Relaxed structures from a DFT study of W at the Σ3 (111)[1-10] symmetric tilt grain boundary in fcc Cu

They can include metastable forms and reference structures, such as a clean host or a free molecule. Learned potentials proposed many of the starting structures, and made any amorphous part.

A periodic cell (Cu143W), relaxed in r2SCAN with the first 12 atoms held:
144
Lattice="7.5851 -4.3793 0 7.5851 4.3793 0 0 0 24.7719" pbc="T T T"
Cu 5.057 -2.19 0
Cu 7.585 -2.19 0
Cu 10.113 -2.19 0
Cu 1.264 0 0
Cu 3.793 0 0
Cu 6.321 0 0
Cu 8.849 0 0
Cu 11.378 0 0
Cu 13.906 0 0
Cu 5.057 2.19 0
Cu 7.585 2.19 0
Cu 10.113 2.19 0
Cu 6.316 -2.916 2.066
Cu 8.843 -2.916 2.065
Cu 2.523 -0.728 2.065
Cu 5.049 -0.725 2.063
Cu 7.58 -0.727 2.066
Cu 10.107 -0.729 2.063
Cu 12.636 -0.726 2.065
Cu 3.788 1.463 2.065
Cu 6.314 1.463 2.064
Cu 8.843 1.463 2.065
Cu 11.371 1.464 2.064
Cu 7.581 3.654 2.063
Cu 7.574 -3.642 4.127
Cu 3.782 -1.455 4.125
Cu 8.837 -1.454 4.126
Cu 11.369 -1.453 4.124
Cu 6.304 -1.45 4.12
Cu 2.518 0.736 4.117
Cu 5.048 0.737 4.125
Cu 7.574 0.736 4.126
Cu 10.103 0.729 4.119
Cu 12.631 0.737 4.126
Cu 6.316 2.929 4.119
Cu 8.839 2.924 4.124
Cu 5.038 -2.179 6.19
Cu 7.557 -2.173 6.176
Cu 10.098 -2.181 6.178
Cu 1.249 0.009 6.178
Cu 3.778 0.009 6.177
Cu 6.302 0.011 6.19
Cu 8.833 0.004 6.19
Cu 11.363 0.005 6.191
Cu 13.895 0.013 6.19
Cu 5.054 2.206 6.176
Cu 7.574 2.201 6.191
Cu 10.098 2.184 6.176
Cu 8.813 -2.898 8.223
Cu 2.51 -0.741 8.223
Cu 3.793 1.482 8.223
Cu 6.293 -2.902 8.252
Cu 5.035 -0.717 8.255
Cu 7.556 -0.714 8.252
Cu 10.093 -0.724 8.254
Cu 12.634 -0.713 8.252
Cu 6.312 1.477 8.25
Cu 8.831 1.459 8.252
Cu 11.358 1.459 8.25
Cu 7.57 3.664 8.254
Cu 7.528 -3.636 10.325
Cu 3.786 -1.477 10.32
Cu 6.298 -1.446 10.322
Cu 8.809 -1.416 10.325
Cu 11.374 -1.415 10.322
W 2.506 0.743 10.326
Cu 5.069 0.745 10.32
Cu 7.562 0.742 10.32
Cu 10.091 0.743 10.322
Cu 12.62 0.744 10.32
Cu 6.299 2.933 10.322
Cu 8.809 2.901 10.322
Cu 5.039 -2.178 12.396
Cu 7.562 -2.176 12.398
Cu 10.087 -2.15 12.426
Cu 1.217 0.004 12.426
Cu 3.783 0.006 12.427
Cu 6.302 0.01 12.396
Cu 8.822 0.026 12.398
Cu 11.353 0.026 12.396
Cu 13.87 0.011 12.398
Cu 5.028 2.202 12.398
Cu 7.55 2.199 12.396
Cu 10.088 2.209 12.398
Cu 7.557 -3.635 14.479
Cu 3.775 -1.455 14.476
Cu 6.298 -1.446 14.459
Cu 8.823 -1.443 14.479
Cu 11.363 -1.442 14.476
Cu 2.509 0.741 14.473
Cu 5.044 0.743 14.476
Cu 7.563 0.741 14.46
Cu 10.093 0.738 14.46
Cu 12.621 0.743 14.46
Cu 6.304 2.933 14.46
Cu 8.826 2.924 14.476
Cu 6.301 -2.907 16.528
Cu 8.833 -2.91 16.531
Cu 2.512 -0.722 16.529
Cu 5.04 -0.72 16.529
Cu 7.564 -0.719 16.528
Cu 10.098 -0.722 16.531
Cu 12.631 -0.717 16.528
Cu 3.778 1.47 16.529
Cu 6.309 1.473 16.527
Cu 8.833 1.463 16.528
Cu 11.361 1.464 16.527
Cu 7.571 3.659 16.532
Cu 5.04 -2.181 18.589
Cu 7.572 -2.182 18.588
Cu 10.101 -2.182 18.589
Cu 1.251 0.007 18.589
Cu 3.779 0.008 18.588
Cu 6.305 0.01 18.589
Cu 8.834 0.005 18.59
Cu 11.364 0.007 18.59
Cu 13.894 0.011 18.59
Cu 5.044 2.199 18.587
Cu 7.573 2.198 18.59
Cu 10.099 2.196 18.587
Cu 7.576 -3.644 20.65
Cu 3.781 -1.453 20.65
Cu 6.311 -1.454 20.648
Cu 11.367 -1.455 20.649
Cu 2.519 0.736 20.646
Cu 5.045 0.737 20.65
Cu 7.575 0.736 20.648
Cu 10.103 0.735 20.65
Cu 12.631 0.736 20.648
Cu 6.311 2.926 20.65
Cu 8.84 2.926 20.649
Cu 8.84 -1.455 20.65
Cu 6.315 -2.917 22.707
Cu 8.845 -2.917 22.707
Cu 2.522 -0.725 22.708
Cu 5.051 -0.727 22.708
Cu 7.58 -0.726 22.707
Cu 10.108 -0.727 22.708
Cu 12.635 -0.726 22.707
Cu 3.785 1.462 22.708
Cu 6.315 1.462 22.709
Cu 8.843 1.464 22.707
Cu 11.372 1.463 22.709
Cu 7.58 3.653 22.708

A periodic cell (Cu143W), relaxed in r2SCAN with the first 12 atoms held:
144
Lattice="7.5851 -4.3793 0 7.5851 4.3793 0 0 0 24.7719" pbc="T T T"
Cu 5.057 -2.19 0
Cu 7.585 -2.19 0
Cu 10.113 -2.19 0
Cu 1.264 0 0
Cu 3.793 0 0
Cu 6.321 0 0
Cu 8.849 0 0
Cu 11.378 0 0
Cu 13.906 0 0
Cu 5.057 2.19 0
Cu 7.585 2.19 0
Cu 10.113 2.19 0
Cu 6.316 -2.916 2.062
Cu 8.844 -2.917 2.065
Cu 2.522 -0.726 2.064
Cu 5.052 -0.728 2.065
Cu 7.58 -0.726 2.065
Cu 10.108 -0.726 2.065
Cu 12.636 -0.727 2.065
Cu 3.787 1.463 2.062
Cu 6.315 1.463 2.065
Cu 8.844 1.464 2.062
Cu 11.373 1.463 2.065
Cu 7.58 3.653 2.064
Cu 7.574 -3.643 4.123
Cu 3.78 -1.453 4.121
Cu 6.311 -1.454 4.124
Cu 8.839 -1.456 4.122
Cu 11.367 -1.453 4.123
Cu 2.52 0.736 4.123
Cu 5.046 0.736 4.123
Cu 7.574 0.736 4.124
Cu 10.103 0.737 4.123
Cu 12.632 0.736 4.124
Cu 6.313 2.927 4.122
Cu 8.84 2.924 4.123
Cu 5.036 -2.177 6.179
Cu 7.569 -2.181 6.184
Cu 10.101 -2.18 6.183
Cu 1.25 0.008 6.175
Cu 3.78 0.01 6.184
Cu 6.306 0.008 6.188
Cu 8.835 0.001 6.179
Cu 11.363 0.009 6.188
Cu 13.89 0.01 6.184
Cu 5.049 2.201 6.179
Cu 7.571 2.196 6.183
Cu 10.099 2.196 6.184
Cu 6.288 -2.901 8.233
Cu 8.831 -2.908 8.232
Cu 2.511 -0.72 8.232
Cu 3.787 1.479 8.234
Cu 8.83 1.456 8.234
Cu 7.566 3.66 8.232
Cu 5.032 -0.717 8.252
Cu 7.565 -0.726 8.252
Cu 10.094 -0.725 8.253
Cu 12.629 -0.714 8.252
Cu 6.307 1.474 8.253
Cu 11.354 1.475 8.252
Cu 7.544 -3.626 10.273
Cu 8.825 -1.459 10.319
Cu 3.758 -1.439 10.321
Cu 6.283 -1.442 10.31
Cu 11.369 -1.441 10.309
Cu 7.564 0.728 10.309
Cu 10.087 0.729 10.309
Cu 2.522 0.755 10.275
Cu 5.045 0.754 10.309
Cu 12.607 0.754 10.31
Cu 6.308 2.941 10.319
Cu 8.825 2.913 10.275
Cu 5.013 -2.164 12.387
Cu 7.525 -2.152 12.388
Cu 10.119 -2.151 12.386
W 1.235 0.017 12.387
Cu 3.798 0.035 12.385
Cu 6.292 0.015 12.386
Cu 8.822 -0.001 12.386
Cu 11.35 0.018 12.386
Cu 13.844 0.034 12.388
Cu 5.044 2.215 12.386
Cu 7.554 2.166 12.386
Cu 10.086 2.168 12.385
Cu 7.543 -3.625 14.501
Cu 8.827 -1.459 14.453
Cu 3.758 -1.44 14.453
Cu 6.283 -1.441 14.464
Cu 11.37 -1.44 14.463
Cu 7.564 0.727 14.463
Cu 10.087 0.729 14.462
Cu 2.523 0.753 14.498
Cu 5.044 0.753 14.462
Cu 12.607 0.754 14.464
Cu 6.309 2.939 14.453
Cu 8.826 2.913 14.498
Cu 6.288 -2.901 16.542
Cu 8.831 -2.907 16.54
Cu 2.51 -0.719 16.54
Cu 5.032 -0.716 16.52
Cu 7.566 -0.727 16.52
Cu 10.095 -0.724 16.52
Cu 12.63 -0.714 16.52
Cu 3.787 1.479 16.538
Cu 6.306 1.473 16.52
Cu 8.829 1.455 16.538
Cu 11.353 1.475 16.52
Cu 7.566 3.659 16.54
Cu 5.035 -2.177 18.595
Cu 7.569 -2.18 18.59
Cu 10.101 -2.179 18.589
Cu 1.25 0.008 18.598
Cu 3.779 0.011 18.587
Cu 6.306 0.008 18.584
Cu 8.834 0.001 18.594
Cu 11.363 0.009 18.584
Cu 13.89 0.009 18.59
Cu 5.048 2.202 18.594
Cu 7.57 2.195 18.589
Cu 10.097 2.196 18.587
Cu 6.311 -1.454 20.649
Cu 11.366 -1.453 20.649
Cu 2.519 0.738 20.649
Cu 5.045 0.737 20.648
Cu 7.573 0.736 20.649
Cu 10.102 0.737 20.648
Cu 12.631 0.736 20.649
Cu 8.838 2.924 20.649
Cu 7.573 -3.643 20.65
Cu 3.778 -1.451 20.65
Cu 8.838 -1.456 20.652
Cu 6.312 2.927 20.652
Cu 6.315 -2.916 22.71
Cu 8.843 -2.917 22.708
Cu 2.521 -0.725 22.708
Cu 5.051 -0.727 22.707
Cu 7.58 -0.726 22.707
Cu 10.107 -0.725 22.707
Cu 12.636 -0.727 22.707
Cu 3.786 1.463 22.71
Cu 6.314 1.464 22.707
Cu 8.843 1.464 22.71
Cu 11.372 1.463 22.707
Cu 7.58 3.653 22.708

A slab (Cu143W), relaxed in r2SCAN with the first 12 atoms held:
144
Lattice="7.5851 -4.3793 0 7.5851 4.3793 0 0 0 35.64" pbc="T T F"
Cu 5.057 -2.19 18.85
Cu 7.586 -2.19 18.85
Cu 10.114 -2.19 18.85
Cu 1.265 0 18.85
Cu 3.793 0 18.85
Cu 6.322 0 18.85
Cu 8.85 0 18.85
Cu 11.378 0 18.85
Cu 13.907 0 18.85
Cu 5.057 2.189 18.85
Cu 7.586 2.189 18.85
Cu 10.114 2.189 18.85
Cu 1.265 0.037 6.366
Cu 7.555 2.174 6.365
Cu 10.145 2.174 6.365
Cu 5.081 -2.205 6.463
Cu 7.588 -2.159 6.463
Cu 10.11 -2.159 6.465
Cu 3.792 0.002 6.469
Cu 6.295 -0.01 6.465
Cu 8.85 0.003 6.469
Cu 11.405 -0.01 6.463
Cu 13.906 0.002 6.467
Cu 5.034 2.174 6.463
W 8.849 2.921 8.401
Cu 7.57 -3.615 8.507
Cu 3.828 -1.462 8.507
Cu 6.321 -1.458 8.527
Cu 8.849 -1.457 8.517
Cu 11.378 -1.457 8.527
Cu 5.056 0.732 8.518
Cu 7.564 0.703 8.507
Cu 10.135 0.703 8.507
Cu 12.642 0.732 8.517
Cu 2.542 0.764 8.507
Cu 6.286 2.918 8.507
Cu 6.314 -2.916 10.584
Cu 8.85 -2.918 10.577
Cu 2.535 -0.725 10.578
Cu 5.063 -0.724 10.583
Cu 7.587 -0.736 10.583
Cu 10.112 -0.736 10.583
Cu 12.636 -0.724 10.583
Cu 3.8 1.463 10.584
Cu 6.322 1.461 10.577
Cu 8.85 1.455 10.577
Cu 11.379 1.461 10.576
Cu 7.579 3.655 10.578
Cu 5.051 -2.184 12.645
Cu 7.582 -2.192 12.645
Cu 10.112 -2.191 12.645
Cu 1.262 0.001 12.645
Cu 6.322 0.004 12.645
Cu 11.372 0.004 12.645
Cu 5.058 2.195 12.645
Cu 7.584 2.193 12.645
Cu 10.111 2.193 12.645
Cu 3.795 0.006 12.651
Cu 8.846 -0.003 12.651
Cu 13.899 0.005 12.653
Cu 7.584 -3.648 14.712
Cu 3.791 -1.458 14.712
Cu 6.32 -1.458 14.714
Cu 8.849 -1.462 14.718
Cu 11.377 -1.458 14.713
Cu 2.528 0.731 14.713
Cu 5.059 0.733 14.718
Cu 7.585 0.731 14.712
Cu 10.112 0.732 14.711
Cu 12.637 0.734 14.717
Cu 6.321 2.921 14.712
Cu 8.848 2.921 14.715
Cu 6.32 -2.918 16.779
Cu 8.847 -2.92 16.78
Cu 2.527 -0.728 16.778
Cu 5.054 -0.729 16.779
Cu 7.583 -0.727 16.779
Cu 10.112 -0.727 16.778
Cu 12.641 -0.729 16.779
Cu 3.789 1.461 16.779
Cu 6.321 1.463 16.78
Cu 8.848 1.461 16.777
Cu 11.375 1.462 16.78
Cu 7.583 3.651 16.778
Cu 6.323 -2.92 20.919
Cu 8.851 -2.92 20.92
Cu 2.529 -0.731 20.921
Cu 5.058 -0.731 20.92
Cu 7.586 -0.73 20.92
Cu 10.115 -0.73 20.92
Cu 12.643 -0.731 20.919
Cu 3.793 1.459 20.92
Cu 6.322 1.459 20.92
Cu 8.85 1.46 20.921
Cu 11.379 1.459 20.92
Cu 7.587 3.648 20.921
Cu 7.587 -3.65 22.986
Cu 3.794 -1.461 22.986
Cu 6.323 -1.461 22.986
Cu 8.852 -1.461 22.984
Cu 11.38 -1.461 22.986
Cu 2.53 0.729 22.986
Cu 5.059 0.728 22.984
Cu 7.587 0.729 22.986
Cu 10.116 0.729 22.986
Cu 12.644 0.729 22.984
Cu 6.323 2.918 22.986
Cu 8.851 2.918 22.988
Cu 5.058 -2.191 25.051
Cu 7.587 -2.19 25.051
Cu 10.114 -2.191 25.051
Cu 1.265 -0.001 25.052
Cu 3.794 -0.001 25.05
Cu 6.322 0 25.051
Cu 8.851 -0.001 25.05
Cu 11.379 -0.001 25.051
Cu 13.907 -0.001 25.05
Cu 5.058 2.188 25.051
Cu 7.586 2.189 25.052
Cu 10.115 2.189 25.052
Cu 6.32 -2.919 27.11
Cu 8.849 -2.919 27.111
Cu 2.528 -0.73 27.11
Cu 5.056 -0.73 27.11
Cu 7.585 -0.729 27.11
Cu 10.113 -0.729 27.11
Cu 12.641 -0.73 27.11
Cu 3.792 1.46 27.11
Cu 6.32 1.46 27.111
Cu 8.849 1.46 27.11
Cu 11.377 1.46 27.111
Cu 7.584 3.65 27.11
Cu 7.587 -3.65 29.153
Cu 3.794 -1.461 29.153
Cu 6.322 -1.461 29.152
Cu 8.851 -1.461 29.152
Cu 11.379 -1.461 29.152
Cu 2.53 0.729 29.152
Cu 5.058 0.729 29.152
Cu 7.587 0.729 29.153
Cu 10.115 0.729 29.153
Cu 12.643 0.729 29.152
Cu 6.322 2.918 29.153
Cu 8.851 2.919 29.152

A slab (Cu143W), relaxed in r2SCAN with the first 12 atoms held:
144
Lattice="7.5851 -4.3793 0 7.5851 4.3793 0 0 0 35.64" pbc="T T F"
Cu 5.057 -2.19 18.85
Cu 7.586 -2.19 18.85
Cu 10.114 -2.19 18.85
Cu 1.265 0 18.85
Cu 3.793 0 18.85
Cu 6.322 0 18.85
Cu 8.85 0 18.85
Cu 11.378 0 18.85
Cu 13.907 0 18.85
Cu 5.057 2.189 18.85
Cu 7.586 2.189 18.85
Cu 10.114 2.189 18.85
Cu 5.053 -2.187 6.481
Cu 7.581 -2.188 6.481
Cu 10.109 -2.188 6.482
Cu 1.26 0.002 6.482
Cu 3.789 0.002 6.482
Cu 6.317 0.002 6.481
Cu 8.845 0.002 6.481
Cu 11.374 0.002 6.482
Cu 13.902 0.002 6.482
Cu 5.053 2.192 6.482
Cu 7.581 2.192 6.482
Cu 10.11 2.192 6.482
Cu 7.58 -3.646 8.523
Cu 3.787 -1.457 8.523
Cu 6.316 -1.457 8.523
Cu 8.844 -1.457 8.523
Cu 11.373 -1.457 8.523
Cu 2.523 0.733 8.524
Cu 5.052 0.733 8.523
Cu 7.58 0.733 8.523
Cu 10.109 0.733 8.523
Cu 12.637 0.733 8.523
Cu 6.316 2.922 8.524
Cu 8.845 2.923 8.523
Cu 6.319 -2.919 10.583
Cu 8.848 -2.919 10.583
Cu 2.527 -0.729 10.583
Cu 5.055 -0.729 10.582
Cu 7.584 -0.729 10.583
Cu 10.112 -0.729 10.582
Cu 12.64 -0.729 10.583
Cu 3.792 1.461 10.583
Cu 6.32 1.46 10.582
Cu 8.848 1.461 10.582
Cu 11.377 1.461 10.582
Cu 7.584 3.65 10.582
Cu 5.056 -2.189 12.648
Cu 7.583 -2.189 12.648
Cu 10.112 -2.189 12.648
Cu 1.263 0.001 12.648
Cu 3.791 0.001 12.648
Cu 6.319 0 12.648
Cu 8.848 0.001 12.648
Cu 11.376 0.001 12.648
Cu 13.905 0 12.648
Cu 5.056 2.191 12.648
Cu 7.583 2.191 12.648
Cu 10.112 2.19 12.648
Cu 7.583 -3.648 14.714
Cu 3.79 -1.458 14.714
Cu 6.319 -1.459 14.717
Cu 8.847 -1.458 14.714
Cu 11.375 -1.458 14.714
Cu 2.526 0.731 14.713
Cu 5.054 0.731 14.714
Cu 7.583 0.731 14.714
Cu 10.111 0.731 14.717
Cu 12.64 0.731 14.714
Cu 6.319 2.921 14.717
Cu 8.847 2.921 14.714
Cu 6.319 -2.919 16.78
Cu 8.848 -2.919 16.778
Cu 2.526 -0.728 16.778
Cu 5.054 -0.728 16.78
Cu 7.584 -0.728 16.78
Cu 10.111 -0.729 16.779
Cu 12.639 -0.728 16.78
Cu 3.79 1.461 16.778
Cu 6.319 1.46 16.78
Cu 8.846 1.461 16.78
Cu 11.376 1.462 16.78
Cu 7.583 3.651 16.779
Cu 6.322 -2.918 20.922
Cu 8.849 -2.919 20.92
Cu 2.529 -0.73 20.92
Cu 5.054 -0.728 20.919
Cu 7.585 -0.73 20.922
Cu 10.114 -0.733 20.919
Cu 12.643 -0.73 20.921
Cu 3.793 1.46 20.92
Cu 6.321 1.46 20.921
Cu 8.85 1.46 20.921
Cu 11.378 1.46 20.921
Cu 7.588 3.651 20.919
Cu 7.58 -3.645 22.987
Cu 3.789 -1.463 22.986
Cu 6.31 -1.453 22.984
Cu 8.844 -1.457 22.987
Cu 11.381 -1.458 22.986
Cu 2.527 0.731 22.976
Cu 5.059 0.735 22.986
Cu 7.584 0.732 22.989
Cu 10.112 0.721 22.984
Cu 12.64 0.731 22.989
Cu 6.328 2.926 22.984
Cu 8.85 2.916 22.986
Cu 7.567 -2.178 25.046
Cu 10.112 -2.184 25.032
Cu 1.259 -0.001 25.031
Cu 3.795 -0.001 25.031
Cu 5.072 2.202 25.046
Cu 10.111 2.171 25.046
Cu 5.048 -2.187 25.063
Cu 6.315 0.006 25.063
Cu 8.845 -0.006 25.063
Cu 11.379 -0.004 25.063
Cu 13.909 0.008 25.063
Cu 7.59 2.192 25.063
Cu 6.309 -2.909 27.13
Cu 8.832 -2.909 27.072
Cu 2.527 -0.746 27.072
Cu 5.044 -0.722 27.131
Cu 7.571 -0.724 27.13
Cu 10.112 -0.742 27.129
Cu 12.653 -0.724 27.129
Cu 8.85 1.448 27.129
Cu 11.373 1.448 27.13
Cu 3.806 1.47 27.073
Cu 6.329 1.47 27.13
Cu 7.595 3.658 27.129
W 2.529 0.73 29.115
Cu 7.561 -3.643 29.209
Cu 3.799 -1.483 29.21
Cu 6.316 -1.456 29.194
Cu 8.832 -1.442 29.209
Cu 11.396 -1.442 29.209
Cu 5.081 0.737 29.21
Cu 7.585 0.73 29.186
Cu 10.114 0.725 29.192
Cu 12.642 0.731 29.186
Cu 6.326 2.923 29.192
Cu 8.843 2.896 29.208
